Relaxed structures from a DFT study of a Si dangling bond (backed by three Si) near the interface of Si2N2O on Si(001)

They can include metastable forms and reference structures, such as a clean host or a free molecule. Learned potentials proposed many of the starting structures, and made any amorphous part.

A reaction's end (H8N50O25Si161, charge +1, net moment 1 μB), relaxed in r2SCAN:
244
Lattice="11.5491 0 0 0 11.5491 0 -0.0578 0.2343 28.0609" pbc="T T T"
O 7.373 7.492 0.114
N 11.322 0.276 0.157
N 3.495 3.329 0.354
Si 9.476 3.996 0.702
Si 6.523 11.508 0.679
Si 9.687 0.476 0.806
Si 1.386 0.347 0.9
Si 5.092 3.705 0.913
Si 5.896 7.628 0.857
Si 1.375 7.763 0.878
Si 10.477 7.761 0.955
Si 2.072 4.026 1.128
H 9.659 10.81 1.829
Si 1.88 9.802 2.025
Si 5.8 1.819 2.103
Si 9.595 5.897 2.106
Si 5.949 9.643 2.084
Si 5.572 5.711 2.18
Si 9.515 2.211 2.295
Si 1.674 2.098 2.41
Si 1.91 5.98 2.355
Si 9.745 9.366 2.458
Si 3.885 9.75 3.375
Si 3.801 1.916 3.49
Si 7.614 5.803 3.462
Si 7.6 1.982 3.596
Si 11.471 5.769 3.598
Si 7.708 9.574 3.628
Si 11.372 2.039 3.749
Si 3.814 5.929 3.686
Si 0.137 9.698 3.67
Si 3.825 3.881 4.869
Si 7.658 3.926 4.912
Si 3.855 7.888 4.919
Si 3.817 11.588 4.881
Si 7.698 11.574 4.92
Si 11.492 0.066 5.016
Si -0.009 7.721 4.963
Si 7.648 7.662 4.962
Si 11.472 3.941 5.059
Si 1.917 0.063 6.295
Si 5.745 0.052 6.256
Si 1.926 3.889 6.277
Si 5.728 3.931 6.258
Si 9.535 3.928 6.343
Si 9.592 7.735 6.317
Si 1.932 7.765 6.301
Si 5.737 7.785 6.333
Si 9.57 11.584 6.348
Si 5.753 2 7.612
Si 1.94 5.809 7.633
Si 1.914 1.988 7.654
Si 9.575 1.989 7.673
Si 5.72 5.824 7.659
Si 9.579 5.826 7.705
Si 1.891 9.693 7.663
Si 5.753 9.72 7.673
Si 9.569 9.665 7.697
Si 3.84 2.013 8.998
Si 7.649 2 9.017
Si 11.525 1.994 9.001
Si 0.006 5.791 8.992
Si 3.816 5.801 9.038
Si 7.642 5.824 9.039
Si 3.822 9.712 9.029
Si 11.524 9.684 9.028
Si 7.649 9.715 9.063
Si 0.002 7.715 10.327
Si 3.821 7.749 10.339
Si -0.022 0.088 10.369
Si 3.832 0.121 10.374
Si 7.656 0.114 10.413
Si -0.008 3.89 10.406
Si 3.813 3.889 10.431
Si 7.657 3.893 10.421
Si 7.639 7.758 10.365
Si 9.611 7.724 11.639
Si 9.611 0.103 11.731
Si 1.909 0.161 11.728
Si 5.717 7.72 11.715
Si 1.914 7.755 11.699
Si 5.725 0.124 11.779
Si 1.89 3.89 11.824
Si 5.732 3.873 11.801
Si 9.609 3.887 11.768
Si 9.624 9.651 12.948
Si 1.904 9.739 12.956
Si 5.695 9.672 12.99
Si 5.747 5.81 13.12
Si 1.921 5.867 13.118
Si 9.574 5.856 13.06
Si 9.656 1.977 13.183
Si 1.887 1.991 13.269
Si 5.721 2.005 13.263
Si 7.669 9.538 14.206
Si 3.773 9.697 14.339
Si -0.001 9.824 14.279
Si 11.492 5.989 14.39
Si 7.735 1.936 14.532
Si 3.851 5.799 14.511
Si 7.679 5.773 14.473
Si 3.789 1.985 14.712
Si 11.515 2.038 14.696
Si 7.665 11.364 15.592
Si 7.602 7.747 15.735
Si 3.781 7.803 15.719
Si -0.018 7.996 15.665
Si 0.003 4.189 15.849
Si 7.827 3.887 15.906
Si 3.8 11.442 15.908
Si 11.44 11.492 15.94
Si 3.809 4.003 16.087
Si 9.562 8.219 16.907
Si 5.85 10.692 16.891
Si 1.859 7.869 17.078
Si 5.654 8.18 17.061
Si 5.9 3.675 17.222
Si 9.371 11.119 17.165
Si 9.743 4.417 17.326
Si 1.802 4.648 17.323
Si 1.83 11.107 17.251
O 9.293 1.013 17.993
N 1.693 6.307 18.025
N 1.911 9.449 17.975
N 9.109 9.589 18.052
N 6.09 2.2 18.258
H 10.089 3.348 18.286
O 5.323 7.276 18.434
O 1.494 3.512 18.489
Si 9.775 6.58 18.464
N 1.937 0.664 18.596
N 6.312 4.7 18.62
Si 6.163 0.501 18.715
N 8.266 7.153 19.094
Si 1.734 2.209 19.41
Si 5.508 5.983 19.419
Si 8.856 1.468 19.474
Si 6.646 3.27 19.5
Si 8.306 8.849 19.475
N 11.028 7.05 19.643
N 4.865 11.219 19.596
Si 3.324 0.349 19.699
Si 1.122 6.56 19.677
Si 1.663 9.46 19.678
N 7.507 0.484 19.866
H 7.924 6.673 19.922
O 6.824 9.39 19.927
N 3.378 2.057 19.957
N 8.247 3.026 19.962
N 4.113 5.141 19.992
O 0.086 9.664 20.025
N 2.114 7.915 20.336
O 10.128 1.177 20.437
N 2.531 10.634 20.598
Si 4.124 3.417 20.655
Si 10.855 8.408 20.715
Si 5.517 10.016 20.737
O 5.716 3.125 20.842
N 1.345 5.319 20.781
O 6.274 6.476 20.832
N 0.816 2.492 20.931
N 9.235 8.79 20.942
Si 3.005 5.476 21.238
N 4.734 8.597 21.429
Si 7.497 0.343 21.579
Si 10.851 2.082 21.575
Si 8.437 3.278 21.675
O 10.05 3.508 21.78
Si 1.348 3.906 21.775
Si 3.083 8.133 21.801
N 3.065 3.881 21.875
N 6.032 11.141 21.98
H 7.698 4.448 22.129
Si 5.915 7.462 22.1
O -0.013 8.207 22.183
Si 2.427 10.782 22.269
N 8.716 10.983 22.332
N 8.043 1.778 22.48
N 3.065 6.585 22.514
Si 8.69 9.299 22.476
N 7.171 8.49 22.743
O 3.613 11.73 22.733
O 1.075 11.424 22.83
N 2.597 9.263 22.982
Si 5.139 0.327 23.21
N 10.758 1.436 23.203
Si 9.149 0.726 23.383
N 5.176 2.038 23.383
H 6.048 2.548 23.385
N 0.806 4.259 23.429
N 5.393 6.405 23.471
H 6.765 8.865 23.602
Si 11.112 8.088 23.741
Si 0.818 1.094 23.864
O 7.968 6.096 23.895
N 10.547 6.511 23.938
N 9.74 9.133 23.916
N 2.203 2.129 23.953
Si 3.786 5.978 23.983
Si 3.875 2.614 24.286
N 3.496 4.32 24.443
Si 11.322 5.106 24.41
Si 6.537 5.994 24.615
Si 2.207 9.374 24.635
Si 1.889 3.681 24.663
Si 9.233 5.979 24.847
N 0.889 8.233 24.847
N 5.424 11.357 24.809
H 1.799 10.712 24.944
N 8.556 11.585 24.9
N 9.875 4.371 25.025
H 5.219 10.414 25.116
O 6.544 4.489 25.219
Si 9.224 10.042 25.279
O 0.559 0.729 25.43
N 3.221 6.793 25.401
O 3.468 9.309 25.734
O 6.463 7.125 25.794
N 0.682 5.539 25.863
Si 1.524 6.991 25.859
N 4.118 2.075 25.962
Si 5.411 0.98 26.055
N 6.855 1.975 26.12
O 8.095 9.227 26.137
Si 8.24 0.999 26.329
N 1.617 3.236 26.333
O 8.976 6.747 26.268
O 10.434 10.486 26.29
N 9.786 1.752 26.391
Si 10.987 0.474 26.518
Si 9.758 3.462 26.453
Si 6.864 3.642 26.583
Si 7.723 7.733 26.616
Si 3.566 7.952 26.636
Si 2.933 2.432 27.134
Si 0.797 4.433 27.247
N 8.357 3.914 27.359
N 2.003 7.676 27.38
O 5.456 11.667 27.451
O 5.771 4.239 27.572
N 10.778 4.026 27.704
O 4.727 8.028 27.723
O 2.403 1.009 27.787
N 8.132 0.342 27.993

A reaction's end (H8N50O25Si161, charge +1, net moment 1 μB), relaxed in r2SCAN:
244
Lattice="11.5491 0 0 0 11.5491 0 -0.0578 0.2343 28.0609" pbc="T T T"
O 7.38 7.468 0.126
N 11.304 0.245 0.154
N 3.491 3.357 0.336
Si 9.447 3.657 0.602
Si 6.526 11.485 0.66
Si 1.363 0.353 0.881
Si 5.096 3.701 0.899
Si 5.901 7.636 0.86
Si 1.379 7.801 0.883
Si 9.685 0.119 0.961
Si 10.486 7.906 1.001
Si 2.059 4.035 1.118
H 9.314 5.128 1.192
Si 1.894 9.835 2.027
Si 5.793 1.814 2.091
Si 5.952 9.652 2.091
Si 5.579 5.719 2.171
Si 9.508 2.04 2.309
Si 1.92 6.002 2.338
Si 9.726 9.728 2.267
Si 1.668 2.104 2.399
Si 9.634 6.219 2.371
Si 3.891 9.772 3.373
Si 3.797 1.929 3.482
Si 7.577 5.861 3.525
Si 7.579 2.014 3.602
Si 7.757 9.644 3.583
Si 0.092 9.76 3.605
Si -0.007 5.805 3.67
Si 3.821 5.944 3.681
Si 11.378 2.067 3.752
Si 3.819 0.059 4.883
Si 7.683 0.056 4.923
Si 3.824 3.896 4.863
Si 7.663 3.952 4.924
Si 3.859 7.912 4.912
Si 11.503 0.089 5.012
Si -0.01 7.813 4.957
Si 7.657 7.756 4.966
Si 11.473 3.952 5.083
Si 1.92 0.085 6.298
Si 5.74 0.08 6.264
Si 9.57 0.063 6.337
Si 1.934 3.905 6.286
Si 5.725 3.956 6.26
Si 1.934 7.809 6.295
Si 5.739 7.83 6.33
Si 9.598 7.771 6.321
Si 9.534 3.951 6.359
Si 5.752 2.026 7.617
Si 1.937 5.841 7.622
Si 1.92 2.006 7.661
Si 9.578 2.005 7.678
Si 5.725 5.858 7.65
Si 9.581 5.857 7.706
Si 1.898 9.721 7.671
Si 9.571 9.699 7.699
Si 5.748 9.751 7.683
Si 3.843 2.034 9.005
Si 7.65 2.018 9.02
Si 11.528 2.011 9.005
Si 0.009 5.812 8.992
Si 3.817 5.829 9.028
Si 7.642 5.846 9.038
Si 3.822 9.736 9.041
Si 11.527 9.706 9.031
Si 7.65 9.736 9.065
Si 0.003 7.734 10.329
Si 3.822 7.767 10.342
Si -0.018 0.106 10.373
Si 3.834 0.143 10.383
Si 7.656 0.132 10.416
Si -0.006 3.909 10.405
Si 3.814 3.915 10.427
Si 7.659 3.912 10.419
Si 7.64 7.777 10.366
Si 9.611 7.736 11.64
Si 9.612 0.115 11.733
Si 1.91 0.175 11.734
Si 5.719 7.733 11.716
Si 1.915 7.767 11.702
Si 5.727 0.138 11.784
Si 1.892 3.905 11.823
Si 5.733 3.888 11.799
Si 9.61 3.9 11.767
Si 9.624 9.662 12.949
Si 1.907 9.75 12.958
Si 5.697 9.684 12.992
Si 5.749 5.821 13.121
Si 1.923 5.878 13.12
Si 9.574 5.866 13.061
Si 9.657 1.988 13.182
Si 1.889 2.005 13.27
Si 5.722 2.018 13.264
Si 7.67 9.545 14.209
Si 3.775 9.702 14.342
Si 0 9.829 14.28
Si 11.492 5.993 14.39
Si 7.736 1.942 14.533
Si 3.854 5.803 14.513
Si 7.679 5.779 14.474
Si 3.791 1.991 14.714
Si 11.516 2.042 14.695
Si 7.663 11.37 15.597
Si 3.784 7.805 15.72
Si 7.603 7.751 15.735
Si -0.017 7.998 15.663
Si 0.003 4.189 15.848
Si 7.826 3.891 15.907
Si 3.8 11.446 15.91
Si 11.439 11.495 15.94
Si 3.813 4.005 16.091
Si 9.564 8.219 16.906
Si 5.849 10.693 16.894
Si 1.86 7.864 17.073
Si 5.655 8.178 17.065
Si 5.904 3.673 17.229
Si 1.829 11.104 17.249
Si 9.371 11.118 17.168
Si 9.743 4.414 17.322
Si 1.802 4.642 17.322
O 9.296 1.009 18
N 1.694 6.302 18.021
N 1.91 9.443 17.969
N 9.11 9.586 18.051
N 6.095 2.196 18.263
H 10.083 3.344 18.284
O 5.326 7.269 18.436
O 1.491 3.506 18.488
Si 9.775 6.574 18.458
N 1.933 0.658 18.595
N 6.319 4.694 18.627
Si 6.162 0.497 18.721
N 8.264 7.145 19.085
Si 1.732 2.201 19.408
Si 5.511 5.977 19.423
Si 8.858 1.459 19.483
Si 6.652 3.264 19.508
Si 8.306 8.84 19.471
N 11.027 7.037 19.639
N 4.864 11.21 19.601
Si 3.321 0.34 19.7
Si 1.122 6.551 19.673
Si 1.658 9.449 19.671
N 7.506 0.477 19.869
H 7.926 6.665 19.914
O 6.824 9.381 19.92
N 3.378 2.049 19.95
N 8.251 3.016 19.975
N 4.114 5.134 19.992
O 0.08 9.65 20.015
N 2.113 7.905 20.331
O 10.129 1.161 20.444
N 2.52 10.623 20.59
Si 4.124 3.407 20.651
Si 10.853 8.395 20.71
Si 5.519 10.002 20.734
O 5.716 3.117 20.846
N 1.345 5.309 20.777
O 6.277 6.464 20.838
N 0.814 2.479 20.933
N 9.233 8.77 20.939
Si 3.005 5.466 21.237
N 4.736 8.582 21.425
Si 7.501 0.326 21.582
Si 10.854 2.057 21.588
Si 8.442 3.258 21.69
O 10.055 3.485 21.796
Si 1.346 3.896 21.768
Si 3.085 8.121 21.795
N 3.062 3.869 21.868
N 6.037 11.119 21.982
H 7.703 4.428 22.146
Si 5.915 7.449 22.106
O -0.006 8.201 22.176
Si 2.423 10.768 22.261
N 8.725 10.965 22.321
N 8.044 1.758 22.491
N 3.062 6.574 22.514
Si 8.689 9.283 22.472
N 7.168 8.48 22.745
O 3.61 11.732 22.686
O 1.073 11.395 22.842
N 2.609 9.253 22.977
Si 5.127 0.302 23.2
N 10.759 1.407 23.215
Si 9.143 0.695 23.397
N 5.182 2.011 23.383
H 6.059 2.512 23.39
N 0.818 4.26 23.429
N 5.386 6.395 23.48
H 6.756 8.876 23.591
Si 11.116 8.081 23.733
Si 0.817 1.061 23.882
N 2.206 2.102 23.949
O 7.956 6.082 23.896
N 10.545 6.506 23.925
N 9.74 9.112 23.909
Si 3.778 5.962 23.986
Si 3.885 2.591 24.284
N 3.505 4.297 24.43
Si 11.329 5.108 24.403
Si 1.9 3.654 24.64
Si 6.528 5.953 24.617
Si 2.217 9.356 24.63
Si 9.232 5.966 24.832
N 0.892 8.223 24.841
N 5.362 11.311 24.799
N 8.508 11.523 24.887
N 9.875 4.356 24.972
H 1.831 10.698 24.952
H 5.127 10.372 25.096
O 6.535 4.429 25.182
Si 9.206 10.004 25.274
N 3.202 6.755 25.417
O 0.577 0.691 25.45
O 3.485 9.27 25.719
O 6.457 7.047 25.829
N 0.626 5.554 25.892
Si 1.506 6.984 25.873
Si 5.384 0.926 26.049
N 4.121 2.063 25.963
N 6.834 1.899 26.1
O 8.089 9.165 26.126
Si 8.239 0.946 26.33
N 9.782 1.701 26.262
N 1.624 3.248 26.312
Si 9.761 3.391 26.347
O 8.975 6.691 26.277
O 10.41 10.462 26.286
Si 10.972 0.451 26.52
Si 6.832 3.56 26.536
Si 7.722 7.679 26.625
Si 3.564 7.925 26.639
Si 2.933 2.443 27.125
Si 0.773 4.412 27.234
N 8.35 3.788 27.281
N 1.997 7.682 27.386
O 5.429 11.63 27.453
O 5.797 4.204 27.561
N 10.764 3.91 27.654
O 4.727 8.012 27.726
O 2.39 1.032 27.784
N 8.132 0.299 27.992

A reaction's end (H8N50O25Si161, charge +1, net moment 1 μB), relaxed in r2SCAN:
244
Lattice="11.5491 0 0 0 11.5491 0 -0.0578 0.2343 28.0609" pbc="T T T"
O 7.368 7.51 0.128
N 11.298 0.238 0.164
N 3.489 3.326 0.35
Si 9.482 3.89 0.71
Si 6.507 11.502 0.654
Si 9.657 0.124 0.934
Si 1.352 0.362 0.878
Si 5.088 3.698 0.908
Si 5.885 7.627 0.863
Si 1.383 7.757 0.889
Si 2.065 4.021 1.122
Si 10.511 7.724 1.054
Si 1.905 9.817 1.991
Si 5.804 1.813 2.097
Si 9.59 5.823 2.104
Si 9.544 9.604 2.066
Si 5.916 9.651 2.073
Si 5.574 5.704 2.177
Si 9.517 2.045 2.26
Si 1.671 2.092 2.408
Si 1.916 5.969 2.358
H 10.477 10.287 3.167
Si 3.883 9.756 3.386
Si 3.804 1.916 3.48
Si 7.615 5.793 3.458
Si 7.611 1.982 3.587
Si 11.468 5.746 3.587
Si 7.707 9.597 3.572
Si 11.365 2.022 3.739
Si 3.819 5.924 3.686
Si 0.299 9.711 3.743
Si 3.837 0.05 4.886
Si 3.829 3.877 4.867
Si 7.662 3.92 4.905
Si 7.66 7.683 4.916
Si 11.505 7.706 4.942
Si 3.855 7.888 4.914
Si 7.706 11.576 4.902
Si 0.01 0.097 5.072
Si 11.473 3.923 5.056
Si 1.971 0.079 6.339
Si 1.929 3.889 6.273
Si 5.734 3.929 6.254
Si 9.536 3.926 6.338
Si 9.573 7.746 6.311
Si 1.921 7.783 6.282
Si 5.753 7.795 6.309
Si 5.767 11.599 6.257
Si 9.583 11.577 6.337
Si 5.763 2.002 7.611
Si 1.933 5.819 7.617
Si 5.728 5.832 7.642
Si 1.932 2.009 7.676
Si 9.583 1.986 7.666
Si 9.579 5.828 7.694
Si 1.901 9.692 7.673
Si 5.76 9.718 7.669
Si 9.573 9.67 7.698
Si 3.858 2.021 9.008
Si 7.658 1.999 9.015
Si 11.529 1.996 9.003
Si 0.005 5.797 8.985
Si 3.819 5.813 9.019
Si 7.643 5.828 9.032
Si 3.833 9.708 9.033
Si 11.528 9.687 9.03
Si 7.653 9.716 9.063
Si 0.004 7.716 10.327
Si 3.827 7.747 10.341
Si -0.018 0.091 10.371
Si 3.838 0.122 10.375
Si 7.659 0.115 10.413
Si -0.007 3.896 10.402
Si 3.821 3.903 10.426
Si 7.663 3.896 10.415
Si 7.643 7.758 10.364
Si 9.613 7.725 11.64
Si 9.613 0.104 11.732
Si 1.913 0.162 11.728
Si 5.723 7.719 11.716
Si 1.917 7.755 11.699
Si 5.729 0.125 11.78
Si 1.894 3.895 11.818
Si 5.738 3.879 11.798
Si 9.612 3.891 11.767
Si 9.626 9.652 12.949
Si 1.906 9.739 12.956
Si 5.697 9.672 12.991
Si 5.753 5.811 13.124
Si 1.923 5.868 13.119
Si 9.575 5.857 13.062
Si 9.658 1.98 13.182
Si 1.89 1.995 13.265
Si 5.722 2.009 13.261
Si 7.67 9.538 14.208
Si 3.774 9.697 14.34
Si 0 9.824 14.28
Si 11.494 5.99 14.391
Si 7.736 1.938 14.532
Si 3.853 5.8 14.512
Si 7.682 5.774 14.477
Si 3.79 1.987 14.711
Si 11.517 2.039 14.694
Si 7.662 11.366 15.593
Si 7.602 7.748 15.738
Si 3.781 7.803 15.72
Si -0.018 7.996 15.666
Si 7.826 3.887 15.909
Si 0.002 4.189 15.85
Si 3.798 11.443 15.908
Si 11.438 11.493 15.94
Si 3.808 4.004 16.088
Si 9.562 8.22 16.909
Si 5.848 10.693 16.892
Si 1.857 7.868 17.079
Si 5.652 8.179 17.064
Si 5.898 3.675 17.225
Si 9.368 11.12 17.167
Si 9.742 4.416 17.327
Si 1.8 4.647 17.326
Si 1.828 11.107 17.253
O 9.289 1.013 17.995
N 1.69 6.307 18.026
N 1.907 9.448 17.975
N 9.107 9.59 18.052
N 6.086 2.2 18.26
H 10.089 3.346 18.287
O 5.32 7.274 18.436
O 1.492 3.512 18.491
Si 9.772 6.58 18.465
N 1.932 0.664 18.597
N 6.309 4.699 18.622
Si 6.157 0.501 18.718
N 8.261 7.152 19.092
Si 1.728 2.208 19.413
Si 5.504 5.981 19.424
Si 8.852 1.468 19.478
Si 6.643 3.27 19.503
Si 8.302 8.848 19.476
N 11.023 7.048 19.645
N 4.859 11.215 19.597
Si 3.318 0.347 19.702
Si 1.117 6.559 19.679
Si 1.656 9.458 19.679
N 7.501 0.485 19.866
H 7.919 6.672 19.919
O 6.819 9.389 19.924
N 3.373 2.054 19.958
N 8.243 3.026 19.965
N 4.108 5.139 19.994
O 0.078 9.66 20.023
N 2.108 7.914 20.337
O 10.124 1.173 20.439
N 2.52 10.633 20.599
Si 4.118 3.415 20.657
Si 10.849 8.406 20.718
Si 5.514 10.013 20.737
O 5.711 3.124 20.844
N 1.339 5.318 20.782
O 6.27 6.473 20.837
N 0.809 2.49 20.933
N 9.229 8.786 20.943
Si 2.999 5.474 21.24
N 4.731 8.593 21.428
Si 7.493 0.341 21.581
Si 10.846 2.073 21.582
Si 8.434 3.275 21.68
O 10.046 3.502 21.785
Si 1.339 3.905 21.776
Si 3.08 8.132 21.801
N 3.056 3.878 21.874
N 6.027 11.137 21.979
H 7.697 4.448 22.134
Si 5.911 7.458 22.106
O -0.017 8.209 22.186
Si 2.419 10.78 22.271
N 8.714 10.982 22.328
N 8.036 1.776 22.482
N 3.061 6.583 22.515
Si 8.684 9.299 22.477
N 7.164 8.491 22.744
O 3.606 11.738 22.714
O 1.067 11.413 22.842
N 2.599 9.263 22.984
Si 5.129 0.324 23.205
N 10.75 1.427 23.208
Si 9.137 0.721 23.392
N 5.169 2.035 23.38
H 6.044 2.541 23.393
N 0.799 4.265 23.431
N 5.387 6.404 23.48
H 6.759 8.868 23.602
Si 11.105 8.092 23.744
Si 0.806 1.082 23.879
O 7.959 6.107 23.909
N 10.539 6.517 23.944
N 9.731 9.133 23.917
N 2.191 2.122 23.952
Si 3.778 5.974 23.985
Si 3.867 2.608 24.282
N 3.49 4.315 24.437
Si 11.312 5.11 24.414
Si 6.53 5.981 24.626
Si 2.208 9.374 24.637
Si 1.883 3.676 24.654
N 0.884 8.239 24.849
N 5.398 11.35 24.804
Si 9.227 5.984 24.858
H 1.816 10.716 24.95
N 8.519 11.57 24.893
N 9.865 4.377 25.025
H 5.197 10.407 25.109
O 6.548 4.471 25.216
Si 9.198 10.038 25.277
O 0.552 0.71 25.445
N 3.206 6.782 25.407
O 3.469 9.298 25.735
O 6.449 7.095 25.822
N 0.658 5.548 25.876
Si 1.509 6.992 25.864
Si 5.396 0.973 26.05
N 4.108 2.074 25.956
N 6.84 1.957 26.127
O 8.069 9.211 26.126
Si 8.236 0.989 26.336
N 9.775 1.745 26.32
N 1.615 3.245 26.325
O 8.97 6.745 26.284
O 10.395 10.488 26.299
Si 9.75 3.442 26.437
Si 10.959 0.479 26.527
Si 6.86 3.623 26.584
Si 7.711 7.723 26.625
Si 3.558 7.941 26.637
Si 2.925 2.435 27.125
Si 0.782 4.427 27.244
N 8.354 3.882 27.361
N 1.993 7.678 27.385
O 5.412 11.664 27.448
O 5.768 4.236 27.568
N 10.777 3.981 27.697
O 4.714 8.013 27.73
O 2.378 1.017 27.776
N 8.106 0.303 27.978

A reaction's end (H8N50O25Si161, charge +1, net moment 1 μB), relaxed in r2SCAN:
244
Lattice="11.5491 0 0 0 11.5491 0 -0.0578 0.2343 28.0609" pbc="T T T"
O 7.357 7.476 0.105
N 11.324 0.232 0.171
N 3.497 3.334 0.362
Si 9.49 3.913 0.713
Si 6.54 11.484 0.668
Si 1.379 0.335 0.891
Si 5.096 3.698 0.921
Si 5.893 7.63 0.862
Si 1.365 7.768 0.905
Si 9.7 0.099 0.982
Si 10.476 7.809 0.992
Si 2.07 4.026 1.136
Si 1.898 9.808 2.042
Si 5.812 1.809 2.112
Si 9.622 5.87 2.081
Si 5.961 9.644 2.1
Si 5.588 5.71 2.189
Si 9.525 2.066 2.252
Si 9.758 9.675 2.254
Si 1.673 2.09 2.415
Si 1.921 5.982 2.367
Si 7.645 5.814 3.446
Si 3.898 9.759 3.377
Si 3.807 1.914 3.487
Si 7.625 1.988 3.591
Si 11.472 5.778 3.598
Si 7.785 9.62 3.568
Si 0.094 9.75 3.617
Si 11.36 2.042 3.742
Si 3.827 5.928 3.689
Si 3.831 0.044 4.889
Si 3.832 3.881 4.874
Si 7.67 3.939 4.9
Si 7.684 7.704 4.913
Si 11.533 7.766 4.92
Si 3.866 7.897 4.916
Si 7.699 11.581 4.914
Si 11.513 0.076 5.017
Si 11.477 3.95 5.052
Si 1.928 0.072 6.298
Si 5.759 0.062 6.258
Si 1.929 3.894 6.274
Si 5.744 3.936 6.252
Si 9.541 3.935 6.338
Si 1.925 7.786 6.272
Si 5.77 7.804 6.297
Si 9.604 7.752 6.297
Si 9.579 11.597 6.336
Si 5.761 2.009 7.614
Si 1.939 5.83 7.614
Si 5.736 5.844 7.638
Si 1.923 1.996 7.656
Si 9.582 1.996 7.669
Si 9.588 5.843 7.69
Si 1.901 9.698 7.657
Si 5.764 9.724 7.664
Si 9.578 9.677 7.686
Si -0.019 2.002 8.997
Si 3.849 2.023 8.997
Si 7.658 2.008 9.016
Si 0.01 5.8 8.982
Si 3.825 5.818 9.014
Si 7.65 5.832 9.027
Si -0.018 9.692 9.02
Si 3.832 9.716 9.019
Si 7.66 9.722 9.054
Si 0.006 7.724 10.319
Si 3.828 7.757 10.331
Si -0.016 0.094 10.362
Si 3.838 0.124 10.366
Si 7.662 0.118 10.408
Si -0.005 3.9 10.396
Si 3.818 3.905 10.417
Si 7.662 3.904 10.414
Si 7.647 7.766 10.357
Si 9.616 7.727 11.636
Si 9.617 0.107 11.727
Si 1.915 0.167 11.721
Si 5.724 7.723 11.709
Si 1.918 7.76 11.691
Si 5.73 0.129 11.774
Si 1.895 3.9 11.813
Si 5.735 3.882 11.793
Si 9.614 3.894 11.762
Si 1.907 9.744 12.947
Si 9.626 9.655 12.944
Si 5.699 9.676 12.986
Si 5.75 5.815 13.116
Si 1.923 5.872 13.111
Si 9.575 5.859 13.057
Si 9.657 1.984 13.176
Si 1.891 1.999 13.258
Si 5.721 2.01 13.254
Si 7.673 9.539 14.21
Si 3.771 9.699 14.338
Si 0.004 9.828 14.279
Si 11.496 5.992 14.388
Si 7.735 1.94 14.529
Si 3.851 5.803 14.51
Si 7.681 5.773 14.472
Si -0.03 2.044 14.69
Si 3.788 1.99 14.709
Si 7.656 11.369 15.591
Si 7.598 7.745 15.736
Si 3.777 7.805 15.717
Si -0.024 7.998 15.663
Si 0 4.191 15.848
Si 7.822 3.887 15.907
Si 3.798 11.445 15.905
Si 11.436 11.499 15.934
Si 3.807 4.006 16.085
Si 9.559 8.221 16.91
Si 5.844 10.693 16.897
Si 1.853 7.869 17.084
Si 5.648 8.176 17.065
Si 5.896 3.671 17.231
Si 9.366 11.119 17.172
Si 9.74 4.418 17.326
Si 1.798 4.649 17.331
Si 1.823 11.109 17.26
O 9.286 1.01 17.998
N 1.687 6.309 18.027
N 1.901 9.449 17.976
N 9.101 9.589 18.049
N 6.087 2.196 18.261
H 10.088 3.348 18.284
O 5.317 7.268 18.431
O 1.491 3.509 18.488
Si 9.771 6.581 18.469
N 1.93 0.664 18.599
N 6.309 4.697 18.623
Si 6.157 0.499 18.728
N 8.258 7.154 19.088
Si 1.727 2.209 19.42
Si 5.501 5.979 19.427
Si 8.853 1.462 19.485
Si 6.646 3.267 19.507
Si 8.298 8.848 19.482
N 11.02 7.046 19.645
N 4.858 11.213 19.601
Si 3.317 0.346 19.709
Si 1.116 6.558 19.688
Si 1.653 9.457 19.686
N 7.502 0.479 19.872
H 7.91 6.673 19.913
O 6.813 9.387 19.923
N 3.374 2.054 19.957
N 8.246 3.02 19.965
N 4.107 5.137 19.997
O 0.073 9.656 20.02
N 2.106 7.914 20.338
O 10.129 1.168 20.44
N 2.516 10.633 20.602
Si 4.119 3.412 20.663
Si 10.845 8.404 20.723
Si 5.512 10.01 20.748
O 5.712 3.12 20.843
N 1.339 5.312 20.783
O 6.272 6.475 20.831
N 0.81 2.488 20.936
N 9.225 8.787 20.945
Si 2.999 5.472 21.246
N 4.727 8.589 21.43
Si 7.495 0.337 21.591
Si 10.848 2.066 21.59
Si 8.436 3.27 21.684
O 10.048 3.497 21.784
Si 1.339 3.901 21.786
Si 3.076 8.13 21.809
N 3.057 3.876 21.876
N 6.027 11.136 21.985
H 7.694 4.443 22.124
Si 5.908 7.452 22.11
O -0.022 8.201 22.186
Si 2.419 10.781 22.277
N 8.715 10.979 22.337
N 8.039 1.773 22.486
N 3.051 6.582 22.519
Si 8.682 9.296 22.486
N 7.163 8.483 22.747
O 3.611 11.736 22.709
O 1.07 11.422 22.842
N 2.594 9.262 22.987
Si 5.13 0.325 23.215
N 10.752 1.424 23.215
Si 9.137 0.718 23.408
N 5.17 2.036 23.384
H 6.049 2.535 23.416
N 0.804 4.26 23.436
N 5.378 6.389 23.467
H 6.77 8.838 23.62
Si 11.098 8.077 23.747
Si 0.811 1.084 23.89
O 7.942 6.065 23.866
N 10.53 6.5 23.934
N 9.732 9.127 23.918
N 2.199 2.122 23.961
Si 3.772 5.974 23.993
Si 3.874 2.607 24.299
N 3.493 4.314 24.442
Si 11.313 5.102 24.421
Si 6.522 5.968 24.614
Si 2.196 9.365 24.643
Si 1.888 3.675 24.667
Si 9.207 5.946 24.821
N 0.878 8.222 24.847
N 5.396 11.352 24.813
H 1.788 10.703 24.95
N 8.518 11.567 24.905
N 9.868 4.354 25.014
H 5.205 10.406 25.117
O 6.544 4.466 25.226
Si 9.203 10.035 25.283
N 3.206 6.785 25.412
O 0.563 0.716 25.454
O 3.457 9.299 25.74
O 6.43 7.109 25.782
N 0.662 5.538 25.875
Si 1.508 6.987 25.874
N 4.124 2.076 25.971
Si 5.41 0.968 26.068
N 6.856 1.95 26.146
O 8.073 9.193 26.114
O 8.916 6.687 26.241
N 9.788 1.74 26.328
N 1.627 3.243 26.337
O 10.408 10.492 26.29
Si 8.253 0.981 26.364
Si 9.756 3.435 26.442
Si 10.973 0.479 26.542
Si 6.869 3.619 26.596
Si 7.698 7.705 26.604
Si 3.55 7.946 26.65
Si 2.938 2.435 27.142
Si 0.79 4.424 27.253
N 8.363 3.884 27.364
N 1.987 7.675 27.394
O 5.442 11.653 27.461
O 5.778 4.231 27.582
H 10.015 8.184 27.642
N 10.783 3.983 27.696
O 4.712 8.025 27.737
O 2.405 1.017 27.794
N 8.139 0.287 28.008
